Relaxed structures from a DFT study of these cases:
- butanal adsorbed on Cu2O(100) with 5.6 bridging OH per nm² (a model of copper's native oxide)
- the reaction butanal → butanal* (bound by its C and its O) on Cu2O(100) with 5.6 bridging OH per nm² (a model of copper's native oxide)
- the reaction butanal → C4H7O* + H* (as an enolate) on Cu2O(100) with 5.6 bridging OH per nm² (a model of copper's native oxide)
- the reaction butanal → C4H7O* + H* (by C-H scission) on Cu2O(100) with 5.6 bridging OH per nm² (a model of copper's native oxide)
- the reaction O-H* + butanal → O-(butanal·H)* on Cu2O(100) with 5.6 bridging OH per nm² (a model of copper's native oxide)

They can include metastable forms and reference structures, such as a clean host or a free molecule. Learned potentials proposed many of the starting structures, and made any amorphous part.

A slab (C4Cu64H24O41), relaxed in r2SCAN+rVV10 with the first 56 atoms held:
133
Lattice="11.9648 0 0 0 11.9648 0 0 0 30" pbc="T T F"
H 2.984 0.804 6.008
H 8.967 0.816 6.012
H 5.975 3.802 6.002
H 11.955 3.81 6.005
H 2.991 6.791 6.003
H 8.97 6.787 6
H -0.001 9.783 6.015
H 5.982 9.79 6.003
O 5.976 2.989 6.521
O 11.957 2.994 6.521
O 2.989 5.976 6.522
O 8.971 5.975 6.521
O 5.98 8.975 6.521
O 11.962 8.967 6.53
O 2.984 11.954 6.526
O 8.966 11.963 6.525
Cu 1.565 0.014 7.71
Cu 4.402 0.014 7.711
Cu 7.549 0.019 7.712
Cu 10.384 0.017 7.71
Cu 1.411 3.013 7.706
Cu 4.558 3.011 7.706
Cu 7.394 3.013 7.707
Cu 10.54 3.014 7.707
Cu 1.57 6.001 7.706
Cu 4.406 5.999 7.708
Cu 7.552 5.999 7.706
Cu 10.388 6.001 7.708
Cu 1.416 8.988 7.714
Cu 4.563 8.997 7.706
Cu 7.397 8.995 7.708
Cu 10.542 8.988 7.713
O 5.975 0.001 8.656
O 2.984 2.988 8.651
O 8.967 2.99 8.653
O 5.98 5.982 8.652
O 11.962 5.983 8.652
O 2.992 8.972 8.655
O 8.968 8.971 8.656
O 11.957 11.963 8.655
Cu 2.983 1.487 9.714
Cu 5.978 1.505 9.71
Cu 8.969 1.488 9.714
Cu 11.958 1.503 9.708
Cu 2.985 4.491 9.708
Cu 5.98 4.481 9.716
Cu 8.97 4.493 9.71
Cu 11.96 4.482 9.714
Cu 2.989 7.469 9.715
Cu 5.978 7.486 9.708
Cu 8.969 7.469 9.718
Cu 11.961 7.485 9.71
Cu 2.986 10.476 9.71
Cu 5.977 10.464 9.718
Cu 8.969 10.476 9.71
Cu 11.958 10.46 9.715
O 5.977 2.991 10.79
O 11.957 2.989 10.79
O 3.029 5.976 10.79
O 8.963 5.977 10.793
O 5.985 8.972 10.789
O 11.954 8.97 10.79
O 2.954 11.963 10.792
O 8.983 11.962 10.788
Cu 4.459 0.014 11.848
Cu 1.529 5.965 11.85
Cu 10.471 5.966 11.843
Cu 1.492 8.97 11.846
Cu 4.483 8.976 11.847
Cu 7.484 11.961 11.85
Cu 1.489 2.984 11.862
Cu 4.491 2.991 11.87
Cu 7.471 3.005 11.859
Cu 10.471 2.987 11.874
Cu 4.514 5.988 11.88
Cu 7.494 5.991 11.898
Cu 7.469 8.946 11.875
Cu 10.472 8.944 11.876
Cu 1.47 11.963 11.882
Cu 10.464 11.956 11.875
O 5.973 0.031 12.892
O 2.991 2.986 12.928
O 8.964 3.009 12.931
O 0.016 5.955 12.893
O 8.97 8.902 12.935
O 2.987 8.97 12.914
O 6.003 6.014 12.969
O 11.943 11.96 12.961
Cu 0.106 7.524 13.844
Cu 5.86 10.427 13.84
Cu 9.034 10.505 13.823
Cu 2.985 1.415 13.88
Cu 8.956 1.437 13.876
Cu 0.02 1.573 13.899
Cu 6.019 1.588 13.866
Cu 0.046 4.398 13.866
Cu 6.012 4.428 13.891
Cu 3.015 4.559 13.874
Cu 9.059 4.566 13.896
Cu 9.103 7.346 13.897
Cu 3.014 7.391 13.857
Cu 5.91 7.59 13.91
Cu 0.078 10.373 13.881
Cu 2.991 10.551 13.859
O 0.196 8.932 15.043
O 5.734 9.031 15.032
O 9.102 11.941 14.979
O 0.019 3.002 15.074
O 6.007 2.998 15.065
O 2.99 5.98 15.057
O 9.172 5.955 15.118
O 2.945 11.96 15.062
H 1.078 8.935 15.439
H 10.055 5.915 15.51
H 0.834 2.996 15.59
H 6.832 3.006 15.567
H 3.805 5.988 15.575
H 8.414 11.82 15.645
H 3.752 11.951 15.591
H 6.472 9.141 15.666
O 7.886 9.648 16.638
H 10.381 10.906 16.725
H 8.319 7.692 16.834
H 10.688 8.442 16.764
C 8.643 8.745 16.953
C 10.016 8.941 17.482
H 0.611 10.028 17.556
C 10.444 10.384 17.683
C 11.858 10.49 18.237
H 10.097 8.344 18.402
H 9.737 10.882 18.353
H 0.187 11.533 18.364
H 11.949 9.994 19.207

A slab (C4Cu64H24O41), relaxed in r2SCAN+rVV10 with the first 56 atoms held:
133
Lattice="11.9648 0 0 0 11.9648 0 0 0 30" pbc="T T F"
H 2.984 0.804 6.008
H 8.967 0.816 6.012
H 5.975 3.802 6.002
H 11.955 3.81 6.005
H 2.991 6.791 6.003
H 8.97 6.787 6
H -0.001 9.783 6.015
H 5.982 9.79 6.003
O 5.976 2.989 6.521
O 11.957 2.994 6.521
O 2.989 5.976 6.522
O 8.971 5.975 6.521
O 5.98 8.975 6.521
O 11.962 8.967 6.53
O 2.984 11.954 6.526
O 8.966 11.963 6.525
Cu 1.565 0.014 7.71
Cu 4.402 0.014 7.711
Cu 7.549 0.019 7.712
Cu 10.384 0.017 7.71
Cu 1.411 3.013 7.706
Cu 4.558 3.011 7.706
Cu 7.394 3.013 7.707
Cu 10.54 3.014 7.707
Cu 1.57 6.001 7.706
Cu 4.406 5.999 7.708
Cu 7.552 5.999 7.706
Cu 10.388 6.001 7.708
Cu 1.416 8.988 7.714
Cu 4.563 8.997 7.706
Cu 7.397 8.995 7.708
Cu 10.542 8.988 7.713
O 5.975 0.001 8.656
O 2.984 2.988 8.651
O 8.967 2.99 8.653
O 5.98 5.982 8.652
O 11.962 5.983 8.652
O 2.992 8.972 8.655
O 8.968 8.971 8.656
O 11.957 11.963 8.655
Cu 2.983 1.487 9.714
Cu 5.978 1.505 9.71
Cu 8.969 1.488 9.714
Cu 11.958 1.503 9.708
Cu 2.985 4.491 9.708
Cu 5.98 4.481 9.716
Cu 8.97 4.493 9.71
Cu 11.96 4.482 9.714
Cu 2.989 7.469 9.715
Cu 5.978 7.486 9.708
Cu 8.969 7.469 9.718
Cu 11.961 7.485 9.71
Cu 2.986 10.476 9.71
Cu 5.977 10.464 9.718
Cu 8.969 10.476 9.71
Cu 11.958 10.46 9.715
O 6.015 2.988 10.789
O 11.92 2.988 10.785
O 2.995 5.98 10.793
O 8.962 5.977 10.796
O 5.987 8.97 10.789
O 11.958 8.97 10.793
O 2.969 11.963 10.787
O 8.982 11.962 10.791
Cu 1.468 3.046 11.823
Cu 4.509 3.038 11.833
Cu 7.48 2.979 11.897
Cu 10.456 2.981 11.894
Cu 1.498 5.99 11.867
Cu 4.489 5.979 11.873
Cu 7.481 5.958 11.887
Cu 10.455 5.971 11.872
Cu 1.486 8.954 11.867
Cu 4.497 8.95 11.862
Cu 7.477 8.964 11.864
Cu 10.47 8.965 11.871
Cu 1.483 11.962 11.868
Cu 4.467 11.963 11.853
Cu 7.488 11.956 11.858
Cu 10.465 11.959 11.879
O 2.987 3.135 12.85
O 11.96 5.973 12.93
O 2.996 8.943 12.917
O 8.971 8.963 12.934
O 5.979 11.957 12.902
O 11.96 11.955 12.947
O 8.969 2.976 12.974
O 5.983 5.934 12.956
Cu 2.95 1.526 13.728
Cu 5.931 1.572 13.838
Cu 3.007 10.555 13.803
Cu 8.966 1.4 13.908
Cu 0.081 1.569 13.884
Cu 0.074 4.411 13.896
Cu 5.895 4.359 13.905
Cu 8.987 4.553 13.909
Cu 2.987 4.65 13.888
Cu 3.001 7.397 13.904
Cu 8.981 7.39 13.881
Cu 5.998 7.523 13.877
Cu 11.939 7.542 13.884
Cu 5.986 10.383 13.851
Cu 11.958 10.381 13.895
Cu 8.971 10.535 13.882
O 2.899 0.086 14.877
O 5.979 8.963 15.039
O 5.789 2.934 15.106
O 0.108 2.987 15.069
O 2.947 6.018 15.134
O 8.949 5.98 15.078
O 11.858 8.957 15.07
O 8.922 11.941 15.083
H 6.799 8.972 15.549
H 0.935 2.967 15.57
H 9.755 5.987 15.609
H 9.726 11.939 15.617
H 6.576 2.934 15.667
H 3.759 6.011 15.656
H 0.654 8.937 15.664
H 2.57 9.678 15.902
H 4.295 2.059 16.045
H 4.653 11.871 15.954
C 3.608 0.234 16.108
O 3.578 1.58 16.497
H 4.008 9.527 16.872
C 2.969 9.871 16.911
C 2.928 11.369 17.179
H 1.891 11.72 17.248
H 2.202 7.994 17.694
C 2.179 9.06 17.929
H 1.132 9.377 17.959
H 3.411 11.591 18.135
H 2.583 9.19 18.935

A slab (C4Cu64H24O41), relaxed in r2SCAN+rVV10 with the first 56 atoms held:
133
Lattice="11.9648 0 0 0 11.9648 0 0 0 30" pbc="T T F"
H 2.984 0.804 6.008
H 8.967 0.816 6.012
H 5.975 3.802 6.002
H 11.955 3.81 6.005
H 2.991 6.791 6.003
H 8.97 6.787 6
H -0.001 9.783 6.015
H 5.982 9.79 6.003
O 5.976 2.989 6.521
O 11.957 2.994 6.521
O 2.989 5.976 6.522
O 8.971 5.975 6.521
O 5.98 8.975 6.521
O 11.962 8.967 6.53
O 2.984 11.954 6.526
O 8.966 11.963 6.525
Cu 1.565 0.014 7.71
Cu 4.402 0.014 7.711
Cu 7.549 0.019 7.712
Cu 10.384 0.017 7.71
Cu 1.411 3.013 7.706
Cu 4.558 3.011 7.706
Cu 7.394 3.013 7.707
Cu 10.54 3.014 7.707
Cu 1.57 6.001 7.706
Cu 4.406 5.999 7.708
Cu 7.552 5.999 7.706
Cu 10.388 6.001 7.708
Cu 1.416 8.988 7.714
Cu 4.563 8.997 7.706
Cu 7.397 8.995 7.708
Cu 10.542 8.988 7.713
O 5.975 0.001 8.656
O 2.984 2.988 8.651
O 8.967 2.99 8.653
O 5.98 5.982 8.652
O 11.962 5.983 8.652
O 2.992 8.972 8.655
O 8.968 8.971 8.656
O 11.957 11.963 8.655
Cu 2.983 1.487 9.714
Cu 5.978 1.505 9.71
Cu 8.969 1.488 9.714
Cu 11.958 1.503 9.708
Cu 2.985 4.491 9.708
Cu 5.98 4.481 9.716
Cu 8.97 4.493 9.71
Cu 11.96 4.482 9.714
Cu 2.989 7.469 9.715
Cu 5.978 7.486 9.708
Cu 8.969 7.469 9.718
Cu 11.961 7.485 9.71
Cu 2.986 10.476 9.71
Cu 5.977 10.464 9.718
Cu 8.969 10.476 9.71
Cu 11.958 10.46 9.715
O 2.987 -0.001 10.791
O 5.985 2.99 10.793
O 11.959 2.988 10.786
O 3.006 5.978 10.787
O 8.953 5.977 10.794
O 5.951 8.97 10.789
O 11.933 8.969 10.791
O 9.031 11.963 10.791
Cu 4.51 0 11.826
Cu 7.531 11.955 11.849
Cu 1.489 2.994 11.851
Cu 4.494 3.012 11.869
Cu 7.485 2.984 11.86
Cu 10.481 2.979 11.874
Cu 1.511 5.978 11.857
Cu 4.491 5.987 11.873
Cu 7.468 5.983 11.881
Cu 10.454 5.951 11.855
Cu 1.451 8.98 11.874
Cu 4.459 8.983 11.865
Cu 7.441 8.963 11.861
Cu 10.431 8.958 11.852
Cu 1.523 11.941 11.902
Cu 10.511 11.944 11.889
O 2.982 3.027 12.919
O 8.983 2.976 12.933
O 0.002 5.935 12.903
O 2.954 9.017 12.925
O 8.937 8.961 12.924
O 6.017 11.948 12.886
O 5.976 5.992 12.956
O 0.036 11.911 12.979
Cu 3.13 1.454 13.844
Cu 6.061 1.557 13.835
Cu 3.092 7.423 13.823
Cu 11.786 7.499 13.843
Cu 3.164 10.588 13.847
Cu 8.993 1.402 13.878
Cu 0.054 1.531 13.901
Cu 0.051 4.377 13.875
Cu 6.021 4.404 13.879
Cu 8.966 4.549 13.879
Cu 3.01 4.583 13.893
Cu 8.945 7.381 13.866
Cu 5.966 7.573 13.897
Cu 11.834 10.334 13.909
Cu 6.018 10.385 13.86
Cu 8.966 10.536 13.871
O 3.333 0.045 15.026
O 6.034 2.961 15.035
O 3.164 6.019 15.027
O 11.591 8.895 15.029
O 0.061 2.963 15.07
O 8.912 5.966 15.063
O 5.958 8.998 15.089
O 8.957 11.951 15.067
H 4.253 0.087 15.325
H 0.893 2.96 15.559
H 6.849 2.971 15.551
H 9.722 5.984 15.589
H 2.418 6.163 15.627
H 6.784 8.983 15.591
H 9.777 11.936 15.576
H 0.316 8.789 15.708
H 1.24 10.773 16.317
O 1.737 7.961 16.642
H 3.634 10.412 16.918
H 3.718 7.968 16.981
C 2.758 8.521 17
H 2.424 0.713 17.395
C 1.527 10.714 17.374
C 2.823 9.928 17.477
H 0.716 0.704 17.839
C 1.656 0.157 17.936
H 0.729 10.167 17.885
H 3.194 9.883 18.513
H 1.924 0.141 18.995

A slab (C4Cu64H24O41), relaxed in r2SCAN+rVV10 with the first 56 atoms held:
133
Lattice="11.9648 0 0 0 11.9648 0 0 0 30" pbc="T T F"
H 2.984 0.804 6.008
H 8.967 0.816 6.012
H 5.975 3.802 6.002
H 11.955 3.81 6.005
H 2.991 6.791 6.003
H 8.97 6.787 6
H -0.001 9.783 6.015
H 5.982 9.79 6.003
O 5.976 2.989 6.521
O 11.957 2.994 6.521
O 2.989 5.976 6.522
O 8.971 5.975 6.521
O 5.98 8.975 6.521
O 11.962 8.967 6.53
O 2.984 11.954 6.526
O 8.966 11.963 6.525
Cu 1.565 0.014 7.71
Cu 4.402 0.014 7.711
Cu 7.549 0.019 7.712
Cu 10.384 0.017 7.71
Cu 1.411 3.013 7.706
Cu 4.558 3.011 7.706
Cu 7.394 3.013 7.707
Cu 10.54 3.014 7.707
Cu 1.57 6.001 7.706
Cu 4.406 5.999 7.708
Cu 7.552 5.999 7.706
Cu 10.388 6.001 7.708
Cu 1.416 8.988 7.714
Cu 4.563 8.997 7.706
Cu 7.397 8.995 7.708
Cu 10.542 8.988 7.713
O 5.975 0.001 8.656
O 2.984 2.988 8.651
O 8.967 2.99 8.653
O 5.98 5.982 8.652
O 11.962 5.983 8.652
O 2.992 8.972 8.655
O 8.968 8.971 8.656
O 11.957 11.963 8.655
Cu 2.983 1.487 9.714
Cu 5.978 1.505 9.71
Cu 8.969 1.488 9.714
Cu 11.958 1.503 9.708
Cu 2.985 4.491 9.708
Cu 5.98 4.481 9.716
Cu 8.97 4.493 9.71
Cu 11.96 4.482 9.714
Cu 2.989 7.469 9.715
Cu 5.978 7.486 9.708
Cu 8.969 7.469 9.718
Cu 11.961 7.485 9.71
Cu 2.986 10.476 9.71
Cu 5.977 10.464 9.718
Cu 8.969 10.476 9.71
Cu 11.958 10.46 9.715
O 6.046 2.989 10.786
O 11.887 2.987 10.782
O 2.979 5.983 10.795
O 8.978 5.978 10.796
O 0.004 8.97 10.793
O 5.971 8.97 10.791
O 2.983 11.961 10.788
O 8.982 11.962 10.791
Cu 4.497 0.01 11.829
Cu 1.452 3.059 11.788
Cu 4.523 3.06 11.803
Cu 1.494 0.012 11.867
Cu 7.489 0.001 11.86
Cu 10.461 0 11.883
Cu 7.491 2.979 11.92
Cu 10.441 2.977 11.913
Cu 1.483 5.985 11.875
Cu 4.487 5.985 11.859
Cu 7.494 5.958 11.879
Cu 10.459 5.957 11.887
Cu 1.492 8.954 11.874
Cu 4.488 8.956 11.882
Cu 7.47 8.967 11.858
Cu 10.481 8.969 11.869
O 2.983 3.179 12.787
O 5.985 0.014 12.907
O 11.962 0 12.94
O 5.989 5.935 12.933
O 2.987 8.95 12.948
O 8.975 8.972 12.918
O 8.97 2.975 13.013
O 11.953 5.942 12.959
Cu 3.033 1.54 13.619
Cu 5.875 1.608 13.834
Cu 5.993 10.382 13.83
Cu 8.933 1.392 13.933
Cu 0.177 1.561 13.889
Cu 0.177 4.387 13.927
Cu 5.857 4.378 13.906
Cu 8.986 4.561 13.928
Cu 3.003 4.672 13.861
Cu 3.018 7.403 13.93
Cu 8.992 7.404 13.874
Cu 0.018 7.533 13.875
Cu 6.004 7.518 13.862
Cu 0.053 10.393 13.884
Cu 3.07 10.532 13.866
Cu 8.941 10.535 13.882
O 3.261 0.131 14.806
O 5.982 8.958 15.02
O 0.311 2.957 15.085
O 5.694 2.966 15.111
O 2.985 6.01 15.142
O 8.965 6.002 15.079
O 0.027 8.963 15.053
O 8.879 11.926 15.1
H 1.176 2.905 15.523
H 6.799 8.972 15.535
H 3.805 5.994 15.65
H 9.775 6.009 15.604
H 0.846 8.933 15.563
H 9.683 11.921 15.635
H 6.471 2.956 15.684
H 5.611 11.844 15.92
C 2.923 0.433 16.146
H 3.91 2.124 16.12
H 1.866 0.194 16.33
O 3.002 1.836 16.32
H 3.675 10.554 16.884
C 5.305 11.951 16.968
C 3.824 11.62 17.094
H 5.479 1.034 17.238
H 6 10.003 17.592
H 7.232 11.268 17.689
C 6.173 11.053 17.838
H 3.479 11.799 18.117
H 5.945 11.186 18.898

A slab (C4Cu64H24O41), relaxed in r2SCAN+rVV10 with the first 56 atoms held:
133
Lattice="11.9648 0 0 0 11.9648 0 0 0 30" pbc="T T F"
H 2.984 0.804 6.008
H 8.967 0.816 6.012
H 5.975 3.802 6.002
H 11.955 3.81 6.005
H 2.991 6.791 6.003
H 8.97 6.787 6
H -0.001 9.783 6.015
H 5.982 9.79 6.003
O 5.976 2.989 6.521
O 11.957 2.994 6.521
O 2.989 5.976 6.522
O 8.971 5.975 6.521
O 5.98 8.975 6.521
O 11.962 8.967 6.53
O 2.984 11.954 6.526
O 8.966 11.963 6.525
Cu 1.565 0.014 7.71
Cu 4.402 0.014 7.711
Cu 7.549 0.019 7.712
Cu 10.384 0.017 7.71
Cu 1.411 3.013 7.706
Cu 4.558 3.011 7.706
Cu 7.394 3.013 7.707
Cu 10.54 3.014 7.707
Cu 1.57 6.001 7.706
Cu 4.406 5.999 7.708
Cu 7.552 5.999 7.706
Cu 10.388 6.001 7.708
Cu 1.416 8.988 7.714
Cu 4.563 8.997 7.706
Cu 7.397 8.995 7.708
Cu 10.542 8.988 7.713
O 5.975 0.001 8.656
O 2.984 2.988 8.651
O 8.967 2.99 8.653
O 5.98 5.982 8.652
O 11.962 5.983 8.652
O 2.992 8.972 8.655
O 8.968 8.971 8.656
O 11.957 11.963 8.655
Cu 2.983 1.487 9.714
Cu 5.978 1.505 9.71
Cu 8.969 1.488 9.714
Cu 11.958 1.503 9.708
Cu 2.985 4.491 9.708
Cu 5.98 4.481 9.716
Cu 8.97 4.493 9.71
Cu 11.96 4.482 9.714
Cu 2.989 7.469 9.715
Cu 5.978 7.486 9.708
Cu 8.969 7.469 9.718
Cu 11.961 7.485 9.71
Cu 2.986 10.476 9.71
Cu 5.977 10.464 9.718
Cu 8.969 10.476 9.71
Cu 11.958 10.46 9.715
O 0.034 2.99 10.786
O 6.004 2.991 10.79
O 2.983 5.976 10.788
O 8.973 5.978 10.794
O 5.986 8.971 10.789
O 11.94 8.969 10.793
O 2.979 11.962 10.789
O 8.944 11.962 10.792
Cu 7.513 2.983 11.845
Cu 4.466 0.005 11.872
Cu 1.529 2.99 11.86
Cu 4.531 2.981 11.889
Cu 10.513 2.983 11.863
Cu 1.497 5.975 11.871
Cu 4.476 5.966 11.858
Cu 7.482 5.976 11.87
Cu 10.469 5.977 11.863
Cu 1.478 8.959 11.854
Cu 4.493 8.967 11.859
Cu 7.465 8.975 11.881
Cu 10.456 8.972 11.881
Cu 1.478 11.952 11.853
Cu 7.458 11.956 11.878
Cu 10.441 11.955 11.857
O 5.958 0.013 12.943
O 3.024 2.989 12.936
O 9.013 2.982 12.918
O 0 5.973 12.936
O 5.974 5.958 12.923
O 2.986 8.946 12.905
O 11.941 11.95 12.916
O 8.959 8.978 12.951
Cu 2.902 1.393 13.841
Cu 6.168 1.602 13.843
Cu 9.026 1.404 13.866
Cu 0.033 1.56 13.862
Cu 0.046 4.396 13.879
Cu 6.14 4.399 13.874
Cu 2.999 4.56 13.882
Cu 9.055 4.562 13.857
Cu 2.989 7.382 13.864
Cu 9.01 7.397 13.882
Cu 0.016 7.55 13.878
Cu 5.977 7.527 13.872
Cu 0.006 10.377 13.867
Cu 5.947 10.399 13.884
Cu 2.929 10.516 13.855
Cu 8.983 10.554 13.894
O 5.895 8.951 15.036
O 2.817 11.938 15.012
O 9.005 0.008 15.087
O 0.048 2.973 15.062
O 6.356 2.996 15.066
O 2.962 5.977 15.068
O 9.04 5.97 15.059
O 11.957 8.967 15.067
H 7.285 3.023 15.339
H 0.886 2.955 15.542
H 9.872 5.985 15.548
H 3.618 0.004 15.572
H 3.778 5.991 15.584
H 0.816 8.978 15.571
H 6.667 8.975 15.613
H 9.846 11.959 15.562
H 3.938 2.611 16.049
O 5.234 0.089 16.402
C 5.777 0.889 17.134
C 3.79 2.481 17.128
H 3.069 1.667 17.244
H 2.333 4.097 17.236
H 6.842 0.732 17.405
H 3.977 4.578 17.637
C 5.124 2.087 17.738
H 5.843 2.911 17.673
C 3.248 3.768 17.733
H 5.031 1.875 18.815
H 3.029 3.648 18.797

A slab (C4Cu64H24O41), relaxed in r2SCAN+rVV10 with the first 56 atoms held:
133
Lattice="11.9648 0 0 0 11.9648 0 0 0 30" pbc="T T F"
H 2.984 0.804 6.008
H 8.967 0.816 6.012
H 5.975 3.802 6.002
H 11.955 3.81 6.005
H 2.991 6.791 6.003
H 8.97 6.787 6
H -0.001 9.783 6.015
H 5.982 9.79 6.003
O 5.976 2.989 6.521
O 11.957 2.994 6.521
O 2.989 5.976 6.522
O 8.971 5.975 6.521
O 5.98 8.975 6.521
O 11.962 8.967 6.53
O 2.984 11.954 6.526
O 8.966 11.963 6.525
Cu 1.565 0.014 7.71
Cu 4.402 0.014 7.711
Cu 7.549 0.019 7.712
Cu 10.384 0.017 7.71
Cu 1.411 3.013 7.706
Cu 4.558 3.011 7.706
Cu 7.394 3.013 7.707
Cu 10.54 3.014 7.707
Cu 1.57 6.001 7.706
Cu 4.406 5.999 7.708
Cu 7.552 5.999 7.706
Cu 10.388 6.001 7.708
Cu 1.416 8.988 7.714
Cu 4.563 8.997 7.706
Cu 7.397 8.995 7.708
Cu 10.542 8.988 7.713
O 5.975 0.001 8.656
O 2.984 2.988 8.651
O 8.967 2.99 8.653
O 5.98 5.982 8.652
O 11.962 5.983 8.652
O 2.992 8.972 8.655
O 8.968 8.971 8.656
O 11.957 11.963 8.655
Cu 2.983 1.487 9.714
Cu 5.978 1.505 9.71
Cu 8.969 1.488 9.714
Cu 11.958 1.503 9.708
Cu 2.985 4.491 9.708
Cu 5.98 4.481 9.716
Cu 8.97 4.493 9.71
Cu 11.96 4.482 9.714
Cu 2.989 7.469 9.715
Cu 5.978 7.486 9.708
Cu 8.969 7.469 9.718
Cu 11.961 7.485 9.71
Cu 2.986 10.476 9.71
Cu 5.977 10.464 9.718
Cu 8.969 10.476 9.71
Cu 11.958 10.46 9.715
O 5.956 2.99 10.793
O 11.946 2.99 10.789
O 2.993 5.977 10.789
O 8.965 5.977 10.792
O 5.992 8.97 10.79
O 11.949 8.971 10.791
O 2.989 11.962 10.791
O 8.994 11.962 10.789
Cu 4.495 11.947 11.849
Cu 1.466 2.99 11.871
Cu 4.458 2.992 11.859
Cu 7.447 2.984 11.868
Cu 10.45 2.988 11.859
Cu 1.503 5.982 11.865
Cu 4.482 5.975 11.871
Cu 7.478 5.973 11.873
Cu 10.458 5.985 11.864
Cu 1.482 8.965 11.852
Cu 4.497 8.957 11.857
Cu 7.48 8.966 11.87
Cu 10.469 8.969 11.878
Cu 1.509 11.961 11.88
Cu 7.504 11.953 11.86
Cu 10.48 11.957 11.873
O 2.964 2.994 12.935
O 8.951 2.982 12.922
O -0.001 5.998 12.92
O 5.983 5.975 12.939
O 2.987 8.949 12.904
O 8.974 8.968 12.944
O 6 11.934 12.91
O 0.013 11.961 12.944
Cu 3.052 1.395 13.84
Cu 8.97 1.414 13.877
Cu 5.93 1.54 13.857
Cu 11.904 1.578 13.873
Cu 5.93 4.402 13.883
Cu 11.916 4.431 13.87
Cu 2.989 4.58 13.868
Cu 8.952 4.552 13.874
Cu 2.98 7.389 13.869
Cu 8.966 7.393 13.886
Cu 5.992 7.546 13.886
Cu 0.013 7.561 13.883
Cu 0.02 10.392 13.894
Cu 5.997 10.37 13.871
Cu 3.049 10.517 13.852
Cu 8.981 10.541 13.888
O 5.765 2.96 15.022
O 11.795 3.009 15.038
O 3.092 11.938 15.029
O 8.928 -0.001 15.063
O 2.963 5.987 15.075
O 8.901 5.969 15.06
O 5.942 8.964 15.07
O 11.956 8.973 15.076
H 3.937 11.934 15.498
H 9.719 0.008 15.616
H 3.796 6.01 15.565
H 9.689 5.959 15.617
H 0.8 8.968 15.603
H 6.736 8.966 15.618
H 6.424 2.94 15.726
H 0.576 2.994 15.65
H 2.805 2.666 16.063
H 1.062 0.771 16.49
H 4.432 4.355 16.972
C 2.845 2.831 17.157
H 2.138 3.652 17.346
C 4.225 3.355 17.416
C 1.101 1.043 17.549
H 3.238 0.804 17.715
H 0.324 1.788 17.744
C 2.483 1.567 17.916
O 5.077 2.774 18.04
H 0.852 0.151 18.126
H 2.542 1.771 18.989

A slab (C4Cu64H24O41), relaxed in r2SCAN+rVV10 with the first 56 atoms held:
133
Lattice="11.9648 0 0 0 11.9648 0 0 0 30" pbc="T T F"
H 2.984 0.804 6.008
H 8.967 0.816 6.012
H 5.975 3.802 6.002
H 11.955 3.81 6.005
H 2.991 6.791 6.003
H 8.97 6.787 6
H -0.001 9.783 6.015
H 5.982 9.79 6.003
O 5.976 2.989 6.521
O 11.957 2.994 6.521
O 2.989 5.976 6.522
O 8.971 5.975 6.521
O 5.98 8.975 6.521
O 11.962 8.967 6.53
O 2.984 11.954 6.526
O 8.966 11.963 6.525
Cu 1.565 0.014 7.71
Cu 4.402 0.014 7.711
Cu 7.549 0.019 7.712
Cu 10.384 0.017 7.71
Cu 1.411 3.013 7.706
Cu 4.558 3.011 7.706
Cu 7.394 3.013 7.707
Cu 10.54 3.014 7.707
Cu 1.57 6.001 7.706
Cu 4.406 5.999 7.708
Cu 7.552 5.999 7.706
Cu 10.388 6.001 7.708
Cu 1.416 8.988 7.714
Cu 4.563 8.997 7.706
Cu 7.397 8.995 7.708
Cu 10.542 8.988 7.713
O 5.975 0.001 8.656
O 2.984 2.988 8.651
O 8.967 2.99 8.653
O 5.98 5.982 8.652
O 11.962 5.983 8.652
O 2.992 8.972 8.655
O 8.968 8.971 8.656
O 11.957 11.963 8.655
Cu 2.983 1.487 9.714
Cu 5.978 1.505 9.71
Cu 8.969 1.488 9.714
Cu 11.958 1.503 9.708
Cu 2.985 4.491 9.708
Cu 5.98 4.481 9.716
Cu 8.97 4.493 9.71
Cu 11.96 4.482 9.714
Cu 2.989 7.469 9.715
Cu 5.978 7.486 9.708
Cu 8.969 7.469 9.718
Cu 11.961 7.485 9.71
Cu 2.986 10.476 9.71
Cu 5.977 10.464 9.717
Cu 8.969 10.476 9.71
Cu 11.958 10.46 9.715
O 0.002 2.988 10.792
O 5.97 2.99 10.794
O 3.012 5.978 10.787
O 8.939 5.979 10.79
O 5.996 8.971 10.788
O 11.95 8.969 10.79
O 2.99 11.963 10.79
O 8.971 11.962 10.791
Cu 1.513 5.946 11.848
Cu 10.446 5.935 11.838
Cu 1.503 0.009 11.87
Cu 4.482 0 11.865
Cu 10.463 0.007 11.865
Cu 1.495 2.988 11.871
Cu 4.487 3.001 11.882
Cu 7.463 2.987 11.868
Cu 10.471 2.979 11.865
Cu 4.484 5.98 11.887
Cu 7.466 5.978 11.888
Cu 1.484 8.968 11.855
Cu 4.5 8.978 11.85
Cu 7.478 8.968 11.876
Cu 10.464 8.961 11.873
Cu 7.485 11.962 11.871
O 0.001 0.017 12.927
O 5.983 0.001 12.928
O 2.99 3.023 12.95
O 8.967 2.986 12.926
O 11.96 5.877 12.875
O 2.997 8.981 12.9
O 8.971 8.966 12.945
O 5.976 5.978 12.962
Cu 2.993 7.383 13.815
Cu 11.936 7.477 13.773
Cu 0.013 10.387 13.835
Cu 3.001 10.565 13.841
Cu 2.989 1.44 13.882
Cu 8.997 1.417 13.878
Cu 0.01 1.568 13.905
Cu 5.987 1.57 13.881
Cu 0.002 4.346 13.887
Cu 5.992 4.404 13.901
Cu 9.023 4.549 13.889
Cu 2.932 4.598 13.897
Cu 9.033 7.39 13.884
Cu 5.964 7.557 13.895
Cu 5.966 10.395 13.878
Cu 9.012 10.542 13.886
O 11.949 8.909 14.937
O 2.945 0.005 15.048
O 8.977 0 15.065
O 5.95 2.98 15.075
O 11.927 2.965 15.115
O 2.866 6.026 15.094
O 9.028 5.971 15.066
O 5.911 8.982 15.068
H 3.744 0.001 15.59
H 9.784 0.006 15.595
H 0.766 2.969 15.65
H 6.752 2.975 15.613
H 3.666 6.021 15.636
H 9.84 5.984 15.59
H 1.947 8.974 15.596
H 6.706 8.984 15.615
C 0.931 8.812 16.007
H 1.461 6.947 16.105
H 0.555 10.832 16.524
O 0.854 7.54 16.582
C 0.625 9.869 17.045
H 11.607 9.647 17.475
H 2.668 10.093 17.652
C 1.69 9.956 18.129
H 1.417 0.093 18.58
H 1.735 9.003 18.662
C 1.429 11.097 19.101
H 0.462 10.978 19.595
H 2.194 11.147 19.877
